Relaxed surfaces of La3Pd4P4 (Immm)

Miller indices refer to the conventional cell with roughly a = 4.2 Å, b = 4.2 Å, c = 24.6 Å. A slab's termination, or an adsorbate's site, needn't be the most stable one. Unless it was free, the lattice is the bulk crystal's, which may come from another functional.

A (107) slab (12 La, 16 P and 16 Pd atoms), relaxed in RPBE:
44
Lattice="4.2285 0 0 -2.1142 19.3153 0 0 0 25.112" pbc="T T F"
P 0 1.307 8.238
Pd 0 3.912 8.237
P 0 15.03 8.2
Pd 2.114 9.657 8.289
La 2.114 12.923 8.396
La 0 7.201 8.516
P 0 10.588 8.532
La 0 18.413 8.632
P 2.114 5.049 8.665
Pd 2.114 2.248 8.944
Pd 2.114 16.039 8.92
Pd 0 0.791 10.613
P 0 11.824 10.638
Pd 2.114 6.393 10.752
P 2.114 17.618 10.772
La 0 3.951 11.125
La 2.114 9.565 11.203
La 0 15.223 11.237
Pd 2.114 12.676 11.536
P 0 7.229 11.627
P 2.114 1.663 11.726
Pd 0 18.366 11.931
Pd 2.114 16.847 13.181
P 2.114 14.234 13.386
P 0 8.668 13.485
Pd 2.114 3.222 13.576
La 0 0.675 13.876
La 2.114 6.333 13.909
La 0 11.946 13.987
P 0 17.595 14.34
Pd 2.114 9.505 14.36
P 0 4.074 14.474
Pd 0 15.107 14.499
Pd 2.114 13.649 16.168
Pd 0 19.174 16.192
P 2.114 10.849 16.447
La 2.114 16.8 16.48
P 0 5.31 16.58
La 0 8.696 16.596
La 2.114 2.975 16.716
Pd 2.114 6.24 16.823
P 0 0.867 16.912
Pd 0 11.986 16.875
P 0 14.59 16.874

A (107) slab with H added as an adsorbate (1 H, 24 La, 32 P and 32 Pd atoms), relaxed in RPBE with the first 44 atoms held:
89
Lattice="8.457 0 0 -2.1142 19.3153 0 0 0 25.112" pbc="T T F"
P 0 1.307 6.988
P 4.228 1.307 6.988
Pd 0 3.912 6.987
Pd 4.228 3.912 6.987
Pd 2.114 9.657 7.039
Pd 6.343 9.657 7.039
P 0 15.03 6.95
P 4.228 15.03 6.95
La 2.114 12.923 7.146
La 6.343 12.923 7.146
La 0 7.201 7.266
La 4.228 7.201 7.266
P 0 10.588 7.282
P 4.228 10.588 7.282
P 2.114 5.049 7.415
P 6.343 5.049 7.415
La 0 18.413 7.382
La 4.228 18.413 7.382
Pd 2.114 2.248 7.694
Pd 6.343 2.248 7.694
Pd 2.114 16.039 7.67
Pd 6.343 16.039 7.67
Pd 0 0.791 9.363
Pd 4.228 0.791 9.363
P 0 11.824 9.388
P 4.228 11.824 9.388
Pd 2.114 6.393 9.502
Pd 6.343 6.393 9.502
P 2.114 17.618 9.522
P 6.343 17.618 9.522
La 0 3.951 9.875
La 4.228 3.951 9.875
La 2.114 9.565 9.953
La 6.343 9.565 9.953
La 0 15.223 9.987
La 4.228 15.223 9.987
Pd 2.114 12.676 10.286
Pd 6.343 12.676 10.286
P 0 7.229 10.377
P 4.228 7.229 10.377
P 2.114 1.663 10.476
P 6.343 1.663 10.476
Pd 0 18.366 10.681
Pd 4.228 18.366 10.681
Pd 6.343 16.842 11.915
Pd 2.114 16.814 11.975
P 2.115 14.228 12.105
P 6.343 14.258 12.113
Pd 2.115 3.234 12.32
Pd 6.342 3.205 12.319
P 0.017 8.672 12.252
P 4.212 8.671 12.252
La 0.003 0.687 12.622
La 4.225 0.688 12.631
La 2.114 6.329 12.714
La 6.343 6.336 12.667
La 0.05 11.99 12.794
La 4.179 11.99 12.795
Pd 6.343 9.453 13.085
Pd 2.115 9.594 13.149
P 0.013 17.645 13.086
P 4.215 17.648 13.087
P -0.008 4.069 13.187
P 4.237 4.068 13.192
Pd -0.08 15.177 13.23
Pd 4.308 15.177 13.23
Pd 6.343 13.761 14.643
Pd -0.002 19.168 14.958
Pd 4.231 19.163 14.963
P 0.042 5.268 15.234
P 4.188 5.265 15.239
P 6.343 10.595 15.245
La 2.114 16.755 15.204
La 6.342 16.751 15.202
P 2.114 10.966 15.267
La 0.08 8.657 15.415
La 4.148 8.657 15.415
La 2.115 2.988 15.475
La 6.341 2.959 15.458
Pd 6.343 6.163 15.518
Pd 2.114 13.396 15.504
Pd -0.219 11.963 15.65
Pd 4.447 11.963 15.65
P 0.077 14.522 15.585
P 4.152 14.522 15.585
P 0.002 0.868 15.65
P 4.228 0.862 15.672
Pd 2.116 6.295 15.733
H 2.115 7.764 16.686

A (107) slab (24 La, 32 P and 32 Pd atoms), relaxed in RPBE with the first 44 atoms held:
88
Lattice="8.457 0 0 -2.1142 19.3153 0 0 0 25.112" pbc="T T F"
P 0 1.307 6.988
P 4.228 1.307 6.988
Pd 0 3.912 6.987
Pd 4.228 3.912 6.987
Pd 2.114 9.657 7.039
Pd 6.343 9.657 7.039
P 0 15.03 6.95
P 4.228 15.03 6.95
La 2.114 12.923 7.146
La 6.343 12.923 7.146
La 0 7.201 7.266
La 4.228 7.201 7.266
P 0 10.588 7.282
P 4.228 10.588 7.282
P 2.114 5.049 7.415
P 6.343 5.049 7.415
La 0 18.413 7.382
La 4.228 18.413 7.382
Pd 2.114 2.248 7.694
Pd 6.343 2.248 7.694
Pd 2.114 16.039 7.67
Pd 6.343 16.039 7.67
Pd 0 0.791 9.363
Pd 4.228 0.791 9.363
P 0 11.824 9.388
P 4.228 11.824 9.388
Pd 2.114 6.393 9.502
Pd 6.343 6.393 9.502
P 2.114 17.618 9.522
P 6.343 17.618 9.522
La 0 3.951 9.875
La 4.228 3.951 9.875
La 2.114 9.565 9.953
La 6.343 9.565 9.953
La 0 15.223 9.987
La 4.228 15.223 9.987
Pd 2.114 12.676 10.286
Pd 6.343 12.676 10.286
P 0 7.229 10.377
P 4.228 7.229 10.377
P 2.114 1.663 10.476
P 6.343 1.663 10.476
Pd 0 18.366 10.681
Pd 4.228 18.366 10.681
Pd 6.343 16.838 11.916
Pd 2.115 16.812 11.971
P 2.114 14.224 12.109
P 6.343 14.249 12.113
P 0.016 8.666 12.246
P 4.213 8.666 12.246
Pd 2.115 3.225 12.323
Pd 6.342 3.216 12.329
La 0.001 0.681 12.626
La 4.228 0.679 12.636
La 2.114 6.338 12.658
La 6.343 6.318 12.661
La 0.058 11.991 12.797
La 4.171 11.991 12.797
Pd 6.343 9.446 13.082
P 0.014 17.64 13.087
P 4.215 17.639 13.086
P 0.001 4.07 13.221
P 4.227 4.067 13.227
Pd 2.114 9.578 13.156
Pd -0.086 15.171 13.231
Pd 4.315 15.171 13.231
Pd 6.343 13.747 14.653
Pd -0.001 19.153 14.966
Pd 4.23 19.152 14.964
La 2.114 16.728 15.201
La 6.343 16.742 15.2
P -0.003 5.279 15.337
P 4.232 5.278 15.341
P 6.343 10.573 15.262
P 2.114 10.917 15.305
La 0.038 8.635 15.359
La 4.19 8.635 15.358
La 2.117 2.946 15.469
La 6.341 2.947 15.475
Pd 2.114 13.363 15.519
Pd 2.115 6.187 15.587
Pd 6.343 6.203 15.581
P 0.078 14.496 15.583
P 4.15 14.496 15.582
P 4.23 0.841 15.684
P -0.001 0.85 15.659
Pd -0.216 11.936 15.655
Pd 4.445 11.936 15.655

A (107) slab with CO added as an adsorbate (1 C, 24 La, 1 O, 32 P and 32 Pd atoms), relaxed in RPBE with the first 44 atoms held:
90
Lattice="8.457 0 0 -2.1142 19.3153 0 0 0 25.112" pbc="T T F"
P 0 1.307 6.988
P 4.228 1.307 6.988
Pd 0 3.912 6.987
Pd 4.228 3.912 6.987
Pd 2.114 9.657 7.039
Pd 6.343 9.657 7.039
P 0 15.03 6.95
P 4.228 15.03 6.95
La 2.114 12.923 7.146
La 6.343 12.923 7.146
La 0 7.201 7.266
La 4.228 7.201 7.266
P 0 10.588 7.282
P 4.228 10.588 7.282
P 2.114 5.049 7.415
P 6.343 5.049 7.415
La 0 18.413 7.382
La 4.228 18.413 7.382
Pd 2.114 2.248 7.694
Pd 6.343 2.248 7.694
Pd 2.114 16.039 7.67
Pd 6.343 16.039 7.67
Pd 0 0.791 9.363
Pd 4.228 0.791 9.363
P 0 11.824 9.388
P 4.228 11.824 9.388
Pd 2.114 6.393 9.502
Pd 6.343 6.393 9.502
P 2.114 17.618 9.522
P 6.343 17.618 9.522
La 0 3.951 9.875
La 4.228 3.951 9.875
La 2.114 9.565 9.953
La 6.343 9.565 9.953
La 0 15.223 9.987
La 4.228 15.223 9.987
Pd 2.114 12.676 10.286
Pd 6.343 12.676 10.286
P 0 7.229 10.377
P 4.228 7.229 10.377
P 2.114 1.663 10.476
P 6.343 1.663 10.476
Pd 0 18.366 10.681
Pd 4.228 18.366 10.681
Pd 2.115 16.838 11.915
Pd 6.343 16.812 11.974
P 2.114 14.25 12.113
P 6.343 14.223 12.109
P -0.017 8.693 12.23
P 4.245 8.689 12.233
Pd 2.115 3.219 12.323
Pd 6.343 3.223 12.32
La -0.003 0.673 12.633
La 4.232 0.673 12.622
La 2.113 6.346 12.652
La 6.342 6.339 12.719
La -0.058 11.992 12.793
La 4.286 11.992 12.794
Pd 2.114 9.452 13.087
P -0.014 17.643 13.09
P 4.243 17.64 13.09
P -0.007 4.042 13.179
P 4.237 4.052 13.173
Pd 6.342 9.56 13.175
Pd 0.087 15.174 13.23
Pd 4.142 15.173 13.231
Pd 2.114 13.749 14.658
Pd 0.002 19.163 14.965
Pd 4.227 19.165 14.965
P -0.083 5.382 15.1
P 4.311 5.369 15.109
La 2.114 16.745 15.198
La 6.343 16.736 15.203
P 2.114 10.592 15.254
P 6.342 10.926 15.293
La 2.112 2.95 15.442
La -0.034 8.647 15.36
La 4.261 8.646 15.361
La 6.347 2.95 15.464
Pd 2.115 6.113 15.539
Pd 6.342 13.375 15.505
P 4.227 0.887 15.647
P -0.078 14.503 15.582
P 4.305 14.503 15.581
P 0.003 0.876 15.674
Pd 0.21 11.943 15.651
Pd 4.018 11.943 15.652
Pd 6.343 6.264 16.101
C 6.333 7.209 17.753
O 6.324 7.668 18.829

A (107) slab with CO added as an adsorbate (1 C, 24 La, 1 O, 32 P and 32 Pd atoms), relaxed in RPBE with the first 44 atoms held:
90
Lattice="8.457 0 0 -2.1142 19.3153 0 0 0 25.112" pbc="T T F"
P 0 1.307 6.988
P 4.228 1.307 6.988
Pd 0 3.912 6.987
Pd 4.228 3.912 6.987
Pd 2.114 9.657 7.039
Pd 6.343 9.657 7.039
P 0 15.03 6.95
P 4.228 15.03 6.95
La 2.114 12.923 7.146
La 6.343 12.923 7.146
La 0 7.201 7.266
La 4.228 7.201 7.266
P 0 10.588 7.282
P 4.228 10.588 7.282
P 2.114 5.049 7.415
P 6.343 5.049 7.415
La 0 18.413 7.382
La 4.228 18.413 7.382
Pd 2.114 2.248 7.694
Pd 6.343 2.248 7.694
Pd 2.114 16.039 7.67
Pd 6.343 16.039 7.67
Pd 0 0.791 9.363
Pd 4.228 0.791 9.363
P 0 11.824 9.388
P 4.228 11.824 9.388
Pd 2.114 6.393 9.502
Pd 6.343 6.393 9.502
P 2.114 17.618 9.522
P 6.343 17.618 9.522
La 0 3.951 9.875
La 4.228 3.951 9.875
La 2.114 9.565 9.953
La 6.343 9.565 9.953
La 0 15.223 9.987
La 4.228 15.223 9.987
Pd 2.114 12.676 10.286
Pd 6.343 12.676 10.286
P 0 7.229 10.377
P 4.228 7.229 10.377
P 2.114 1.663 10.476
P 6.343 1.663 10.476
Pd 0 18.366 10.681
Pd 4.228 18.366 10.681
Pd 6.346 16.837 11.917
Pd 2.117 16.813 11.97
P 2.115 14.223 12.11
P 6.341 14.249 12.11
P 0.013 8.665 12.247
Pd 2.116 3.224 12.325
Pd 6.342 3.217 12.329
P 4.209 8.656 12.251
La 0.002 0.682 12.624
La 4.229 0.679 12.635
La 2.121 6.339 12.665
La 6.334 6.322 12.669
La 0.051 11.985 12.758
La 4.165 12.003 12.849
Pd 6.328 9.449 13.069
P 0.018 17.637 13.086
P 4.217 17.639 13.085
P 0.002 4.072 13.222
P 4.228 4.071 13.237
Pd 2.125 9.566 13.158
Pd -0.089 15.164 13.236
Pd 4.318 15.169 13.233
Pd 6.33 13.733 14.66
Pd 0.001 19.151 14.965
Pd 4.234 19.152 14.962
P 6.384 10.625 15.182
La 2.122 16.729 15.203
La 6.348 16.743 15.2
P -0.003 5.28 15.332
P 4.233 5.27 15.349
P 2.059 10.928 15.251
La 0.034 8.63 15.355
La 2.118 2.947 15.475
La 6.344 2.946 15.477
La 4.197 8.711 15.485
Pd 2.152 13.356 15.5
Pd 2.115 6.19 15.581
Pd 6.343 6.204 15.58
Pd -0.199 11.974 15.634
P 0.102 14.493 15.58
P 4.173 14.503 15.591
P 4.231 0.84 15.681
P 0.003 0.851 15.656
Pd 4.476 11.911 15.811
C 4.161 10.306 17.619
O 4.142 10.898 18.621

A (114) slab (12 La, 16 P and 16 Pd atoms), relaxed in RPBE:
44
Lattice="5.9835 0 0 2.9988 13.7599 0 0 0 25.181" pbc="T T F"
P 4.578 4.916 7.92
P 2.809 8.685 8.23
La 1.53 5.908 8.317
Pd 7.57 12.593 8.505
La 6.057 9.804 8.598
Pd 5.867 3.023 8.717
Pd 3.063 3.114 8.683
P 3.185 10.853 8.746
Pd 4.545 7.125 8.801
La 1.483 0.189 8.928
P 4.412 1.084 9.272
P 1.468 3.574 10.456
P 5.931 7.465 10.754
Pd 4.462 11.284 10.821
La 4.47 4.601 11.079
Pd 2.968 1.733 11.255
Pd 6.009 1.671 11.266
La 3.03 8.536 11.251
Pd 1.504 5.767 11.516
La 7.489 12.556 11.507
P 6.092 9.649 11.663
P 4.506 13.47 11.938
P 4.451 2.341 13.243
P 2.866 6.162 13.518
La 1.468 3.255 13.674
Pd 7.454 10.044 13.665
Pd 2.99 0.318 13.926
Pd 5.933 0.38 13.915
La 5.927 7.275 13.93
La 4.488 11.21 14.102
Pd 4.495 4.527 14.36
P 3.026 8.346 14.427
P 7.489 12.237 14.725
P 1.547 0.968 15.909
La 4.476 1.862 16.253
P 5.773 4.958 16.435
Pd 4.413 8.686 16.38
Pd 5.894 12.697 16.498
Pd 3.091 12.788 16.464
La 2.901 6.007 16.583
Pd 1.387 3.218 16.676
La 7.427 9.903 16.864
P 6.149 7.126 16.951
P 4.38 10.895 17.261

A (114) slab with H added as an adsorbate (1 H, 24 La, 32 P and 32 Pd atoms), relaxed in RPBE with the first 44 atoms held:
89
Lattice="11.967 0 0 2.9988 13.7599 0 0 0 25.181" pbc="T T F"
P 4.578 4.916 6.67
P 10.561 4.916 6.67
P 2.809 8.685 6.98
P 8.793 8.685 6.98
La 1.53 5.908 7.067
La 7.514 5.908 7.067
La 6.057 9.804 7.348
La 12.041 9.804 7.348
Pd 7.57 12.593 7.255
Pd 13.554 12.593 7.255
Pd 3.063 3.114 7.433
Pd 9.047 3.114 7.433
Pd 5.867 3.023 7.467
Pd 11.851 3.023 7.467
P 3.185 10.853 7.496
P 9.168 10.853 7.496
Pd 4.545 7.125 7.551
Pd 10.528 7.125 7.551
La 1.483 0.189 7.678
La 7.467 0.189 7.678
P 4.412 1.084 8.022
P 10.395 1.084 8.022
P 1.468 3.574 9.206
P 7.452 3.574 9.206
P 5.931 7.465 9.504
P 11.915 7.465 9.504
Pd 4.462 11.284 9.571
Pd 10.446 11.284 9.571
La 4.47 4.601 9.829
La 10.453 4.601 9.829
Pd 2.968 1.733 10.005
Pd 6.009 1.671 10.016
Pd 8.952 1.733 10.005
Pd 11.993 1.671 10.016
La 3.03 8.536 10.001
La 9.014 8.536 10.001
Pd 1.504 5.767 10.266
Pd 7.487 5.767 10.266
La 7.489 12.556 10.257
La 13.473 12.556 10.257
P 6.092 9.649 10.413
P 12.076 9.649 10.413
P 4.506 13.47 10.688
P 10.49 13.47 10.688
P 4.446 2.327 12.005
P 10.429 2.32 11.979
P 8.884 6.17 12.236
P 2.862 6.158 12.277
La 7.448 3.26 12.433
Pd 7.463 10.05 12.418
Pd 13.444 10.031 12.41
La 1.459 3.254 12.457
Pd 3.014 0.325 12.702
Pd 8.976 0.327 12.698
Pd 5.951 0.379 12.669
Pd 11.908 0.377 12.655
La 5.951 7.28 12.683
La 11.926 7.261 12.677
La 4.49 11.208 12.848
La 10.476 11.2 12.851
Pd 4.509 4.534 13.064
Pd 10.477 4.511 13.079
P 3.047 8.337 13.168
P 9.012 8.341 13.189
P 7.494 12.245 13.485
P 13.469 12.229 13.468
P 1.49 0.962 14.608
P 7.522 0.936 14.665
La 10.503 1.907 15.002
P 5.922 4.97 15.022
La 4.429 1.902 15.063
P 11.802 4.858 15.129
Pd 4.439 8.679 15.125
Pd 10.437 8.656 15.13
Pd 5.881 12.684 15.237
Pd 11.875 12.678 15.243
Pd 3.092 12.773 15.202
Pd 9.081 12.759 15.217
La 8.92 5.994 15.32
Pd 7.408 3.163 15.439
La 2.946 5.942 15.384
Pd 1.521 3.183 15.546
La 7.445 9.886 15.621
La 13.432 9.87 15.597
P 12.157 7.05 15.687
P 6.161 7.117 15.722
P 4.38 10.888 16.011
P 10.386 10.869 16.005
H 3.026 3.627 16.38

A (114) slab with H added as an adsorbate (1 H, 24 La, 32 P and 32 Pd atoms), relaxed in RPBE with the first 44 atoms held:
89
Lattice="11.967 0 0 2.9988 13.7599 0 0 0 25.181" pbc="T T F"
P 4.578 4.916 6.67
P 10.561 4.916 6.67
P 2.809 8.685 6.98
P 8.793 8.685 6.98
La 1.53 5.908 7.067
La 7.514 5.908 7.067
La 6.057 9.804 7.348
La 12.041 9.804 7.348
Pd 7.57 12.593 7.255
Pd 13.554 12.593 7.255
Pd 3.063 3.114 7.433
Pd 9.047 3.114 7.433
Pd 5.867 3.023 7.467
Pd 11.851 3.023 7.467
P 3.185 10.853 7.496
P 9.168 10.853 7.496
Pd 4.545 7.125 7.551
Pd 10.528 7.125 7.551
La 1.483 0.189 7.678
La 7.467 0.189 7.678
P 4.412 1.084 8.022
P 10.395 1.084 8.022
P 1.468 3.574 9.206
P 7.452 3.574 9.206
P 5.931 7.465 9.504
P 11.915 7.465 9.504
Pd 4.462 11.284 9.571
Pd 10.446 11.284 9.571
La 4.47 4.601 9.829
La 10.453 4.601 9.829
Pd 2.968 1.733 10.005
Pd 6.009 1.671 10.016
Pd 8.952 1.733 10.005
Pd 11.993 1.671 10.016
La 3.03 8.536 10.001
La 9.014 8.536 10.001
Pd 1.504 5.767 10.266
Pd 7.487 5.767 10.266
La 7.489 12.556 10.257
La 13.473 12.556 10.257
P 6.092 9.649 10.413
P 12.076 9.649 10.413
P 4.506 13.47 10.688
P 10.49 13.47 10.688
P 4.463 2.337 11.994
P 10.435 2.326 12.001
P 2.848 6.162 12.273
P 8.869 6.151 12.257
La 1.481 3.236 12.423
La 7.452 3.247 12.417
Pd 7.465 10.029 12.405
Pd 13.445 10.063 12.411
Pd 3.018 0.29 12.693
Pd 5.961 0.349 12.699
Pd 8.96 0.337 12.686
Pd 11.924 0.372 12.657
La 5.937 7.278 12.686
La 11.912 7.279 12.674
La 4.526 11.21 12.865
La 10.449 11.208 12.853
Pd 10.489 4.514 13.115
Pd 4.51 4.552 13.068
P 8.994 8.325 13.184
P 3.028 8.354 13.171
P 7.488 12.209 13.449
P 13.473 12.254 13.52
P 1.612 0.952 14.676
P 7.49 0.955 14.676
La 4.496 1.915 15.03
La 10.475 1.852 14.995
P 5.805 4.962 15.135
Pd 4.425 8.692 15.117
Pd 10.412 8.665 15.115
P 11.757 4.944 15.193
Pd 11.797 12.735 15.208
Pd 3.182 12.788 15.175
La 2.904 5.996 15.316
La 8.89 6.004 15.334
Pd 1.396 3.209 15.416
Pd 7.416 3.224 15.401
Pd 8.942 12.74 15.429
Pd 5.997 12.744 15.461
La 7.431 9.908 15.638
La 13.423 9.893 15.588
P 6.136 7.115 15.728
P 12.143 7.11 15.696
P 10.407 10.883 15.931
P 4.438 10.9 15.981
H 7.478 13.49 16.245

A (114) slab with H added as an adsorbate (1 H, 24 La, 32 P and 32 Pd atoms), relaxed in RPBE with the first 44 atoms held:
89
Lattice="11.967 0 0 2.9988 13.7599 0 0 0 25.181" pbc="T T F"
P 4.578 4.916 6.67
P 10.561 4.916 6.67
P 2.809 8.685 6.98
P 8.793 8.685 6.98
La 1.53 5.908 7.067
La 7.514 5.908 7.067
La 6.057 9.804 7.348
La 12.041 9.804 7.348
Pd 7.57 12.593 7.255
Pd 13.554 12.593 7.255
Pd 3.063 3.114 7.433
Pd 9.047 3.114 7.433
Pd 5.867 3.023 7.467
Pd 11.851 3.023 7.467
P 3.185 10.853 7.496
P 9.168 10.853 7.496
Pd 4.545 7.125 7.551
Pd 10.528 7.125 7.551
La 1.483 0.189 7.678
La 7.467 0.189 7.678
P 4.412 1.084 8.022
P 10.395 1.084 8.022
P 1.468 3.574 9.206
P 7.452 3.574 9.206
P 5.931 7.465 9.504
P 11.915 7.465 9.504
Pd 4.462 11.284 9.571
Pd 10.446 11.284 9.571
La 4.47 4.601 9.829
La 10.453 4.601 9.829
Pd 2.968 1.733 10.005
Pd 6.009 1.671 10.016
Pd 8.952 1.733 10.005
Pd 11.993 1.671 10.016
La 3.03 8.536 10.001
La 9.014 8.536 10.001
Pd 1.504 5.767 10.266
Pd 7.487 5.767 10.266
La 7.489 12.556 10.257
La 13.473 12.556 10.257
P 6.092 9.649 10.413
P 12.076 9.649 10.413
P 4.506 13.47 10.688
P 10.49 13.47 10.688
P 4.45 2.343 11.99
P 10.44 2.333 11.991
P 2.869 6.174 12.278
P 8.862 6.157 12.254
La 1.467 3.258 12.429
La 7.452 3.259 12.422
Pd 7.451 10.038 12.413
Pd 13.44 10.037 12.41
Pd 2.983 0.329 12.667
Pd 8.977 0.319 12.67
Pd 5.935 0.394 12.667
Pd 11.933 0.374 12.709
La 5.932 7.269 12.685
La 11.908 7.269 12.67
La 4.487 11.22 12.829
La 10.466 11.211 12.845
Pd 4.492 4.527 13.109
Pd 10.48 4.515 13.111
P 9.006 8.337 13.173
P 3.056 8.366 13.176
P 7.499 12.236 13.458
P 13.454 12.233 13.462
P 1.548 0.969 14.681
P 7.532 0.973 14.652
La 4.478 1.871 14.993
La 10.461 1.862 15.006
Pd 10.399 8.674 15.12
P 11.756 4.949 15.183
P 5.798 4.983 15.154
Pd 4.401 8.715 15.175
Pd 5.885 12.673 15.218
Pd 11.876 12.705 15.249
Pd 3.087 12.763 15.211
Pd 9.081 12.797 15.204
La 2.908 6.026 15.337
La 8.878 6.003 15.327
Pd 1.398 3.224 15.425
Pd 7.376 3.221 15.424
La 7.484 9.888 15.57
La 13.356 9.886 15.563
P 6.146 7.143 15.734
P 12.135 7.114 15.692
P 10.363 10.895 16.01
P 4.395 10.922 16.12
H 4.419 10.921 17.557

A (114) slab with CO added as an adsorbate (1 C, 24 La, 1 O, 32 P and 32 Pd atoms), relaxed in RPBE with the first 44 atoms held:
90
Lattice="11.967 0 0 2.9988 13.7599 0 0 0 25.181" pbc="T T F"
P 4.578 4.916 6.67
P 10.561 4.916 6.67
P 2.809 8.685 6.98
P 8.793 8.685 6.98
La 1.53 5.908 7.067
La 7.514 5.908 7.067
La 6.057 9.804 7.348
La 12.041 9.804 7.348
Pd 7.57 12.593 7.255
Pd 13.554 12.593 7.255
Pd 3.063 3.114 7.433
Pd 9.047 3.114 7.433
Pd 5.867 3.023 7.467
Pd 11.851 3.023 7.467
P 3.185 10.853 7.496
P 9.168 10.853 7.496
Pd 4.545 7.125 7.551
Pd 10.528 7.125 7.551
La 1.483 0.189 7.678
La 7.467 0.189 7.678
P 4.412 1.084 8.022
P 10.395 1.084 8.022
P 1.468 3.574 9.206
P 7.452 3.574 9.206
P 5.931 7.465 9.504
P 11.915 7.465 9.504
Pd 4.462 11.284 9.571
Pd 10.446 11.284 9.571
La 4.47 4.601 9.829
La 10.453 4.601 9.829
Pd 2.968 1.733 10.005
Pd 6.009 1.671 10.016
Pd 8.952 1.733 10.005
Pd 11.993 1.671 10.016
La 3.03 8.536 10.001
La 9.014 8.536 10.001
Pd 1.504 5.767 10.266
Pd 7.487 5.767 10.266
La 7.489 12.556 10.257
La 13.473 12.556 10.257
P 6.092 9.649 10.413
P 12.076 9.649 10.413
P 4.506 13.47 10.688
P 10.49 13.47 10.688
P 4.453 2.325 11.998
P 10.454 2.337 11.989
P 2.881 6.145 12.261
P 8.835 6.171 12.273
La 1.469 3.248 12.418
La 7.464 3.232 12.427
Pd 13.464 9.99 12.376
Pd 7.461 10.076 12.417
Pd 5.937 0.362 12.65
Pd 2.976 0.337 12.691
Pd 8.99 0.322 12.658
La 5.93 7.282 12.673
La 11.915 7.27 12.683
Pd 11.935 0.357 12.758
La 4.447 11.218 12.859
La 10.528 11.223 12.886
Pd 4.503 4.512 13.118
Pd 10.487 4.547 13.073
P 3.029 8.315 13.174
P 9.019 8.367 13.167
P 13.449 12.176 13.382
P 7.491 12.26 13.543
P 1.501 0.975 14.674
P 7.638 0.961 14.705
La 4.502 1.847 14.987
La 10.469 1.958 15.027
P 11.776 4.967 15.147
Pd 4.425 8.671 15.117
Pd 10.41 8.707 15.118
P 5.767 4.96 15.191
Pd 5.764 12.732 15.202
Pd 9.218 12.789 15.152
La 2.905 6.015 15.343
La 8.891 6.014 15.319
Pd 1.429 3.24 15.405
Pd 7.365 3.226 15.42
Pd 2.876 12.817 15.511
La 7.435 9.918 15.602
La 13.411 9.934 15.594
P 6.168 7.126 15.685
P 12.126 7.124 15.713
Pd 11.988 12.79 15.781
P 4.395 10.885 15.955
P 10.393 10.893 16.063
C 13.488 13.374 17.007
O 13.613 13.697 18.14

A (114) slab with CO added as an adsorbate (1 C, 24 La, 1 O, 32 P and 32 Pd atoms), relaxed in RPBE with the first 44 atoms held:
90
Lattice="11.967 0 0 2.9988 13.7599 0 0 0 25.181" pbc="T T F"
P 4.578 4.916 6.67
P 10.561 4.916 6.67
P 2.809 8.685 6.98
P 8.793 8.685 6.98
La 1.53 5.908 7.067
La 7.514 5.908 7.067
La 6.057 9.804 7.348
La 12.041 9.804 7.348
Pd 7.57 12.593 7.255
Pd 13.554 12.593 7.255
Pd 3.063 3.114 7.433
Pd 9.047 3.114 7.433
Pd 5.867 3.023 7.467
Pd 11.851 3.023 7.467
P 3.185 10.853 7.496
P 9.168 10.853 7.496
Pd 4.545 7.125 7.551
Pd 10.528 7.125 7.551
La 1.483 0.189 7.678
La 7.467 0.189 7.678
P 4.412 1.084 8.022
P 10.395 1.084 8.022
P 1.468 3.574 9.206
P 7.452 3.574 9.206
P 5.931 7.465 9.504
P 11.915 7.465 9.504
Pd 4.462 11.284 9.571
Pd 10.446 11.284 9.571
La 4.47 4.601 9.829
La 10.453 4.601 9.829
Pd 2.968 1.733 10.005
Pd 6.009 1.671 10.016
Pd 8.952 1.733 10.005
Pd 11.993 1.671 10.016
La 3.03 8.536 10.001
La 9.014 8.536 10.001
Pd 1.504 5.767 10.266
Pd 7.487 5.767 10.266
La 7.489 12.556 10.257
La 13.473 12.556 10.257
P 6.092 9.649 10.413
P 12.076 9.649 10.413
P 4.506 13.47 10.688
P 10.49 13.47 10.688
P 4.44 2.322 11.974
P 10.43 2.34 12.001
P 8.892 6.166 12.234
P 2.856 6.155 12.273
La 1.46 3.254 12.429
La 7.448 3.27 12.438
Pd 7.464 10.042 12.411
Pd 13.446 10.044 12.419
Pd 3.001 0.326 12.681
Pd 8.993 0.328 12.667
Pd 5.926 0.4 12.668
Pd 11.923 0.383 12.659
La 5.954 7.26 12.685
La 11.917 7.281 12.671
La 4.495 11.202 12.848
La 10.472 11.217 12.853
Pd 4.48 4.499 13.08
Pd 10.484 4.521 13.11
P 3.051 8.342 13.155
P 8.995 8.331 13.204
P 7.49 12.238 13.466
P 13.478 12.246 13.468
P 7.475 1.046 14.612
P 1.544 0.96 14.661
La 10.44 1.848 15.03
La 4.495 1.873 15.003
P 5.928 4.865 14.994
Pd 4.442 8.66 15.115
Pd 10.434 8.696 15.127
P 11.79 4.957 15.156
Pd 5.898 12.686 15.243
Pd 11.877 12.707 15.227
Pd 3.099 12.774 15.209
Pd 9.084 12.796 15.195
La 2.932 5.996 15.326
La 8.916 6.012 15.331
Pd 1.404 3.209 15.424
La 7.434 9.885 15.607
La 13.426 9.909 15.613
P 12.172 7.123 15.679
P 6.11 7.024 15.752
Pd 7.539 3.201 15.861
P 4.397 10.875 15.996
P 10.359 10.904 16.01
C 8.485 3.369 17.523
O 8.883 3.364 18.621
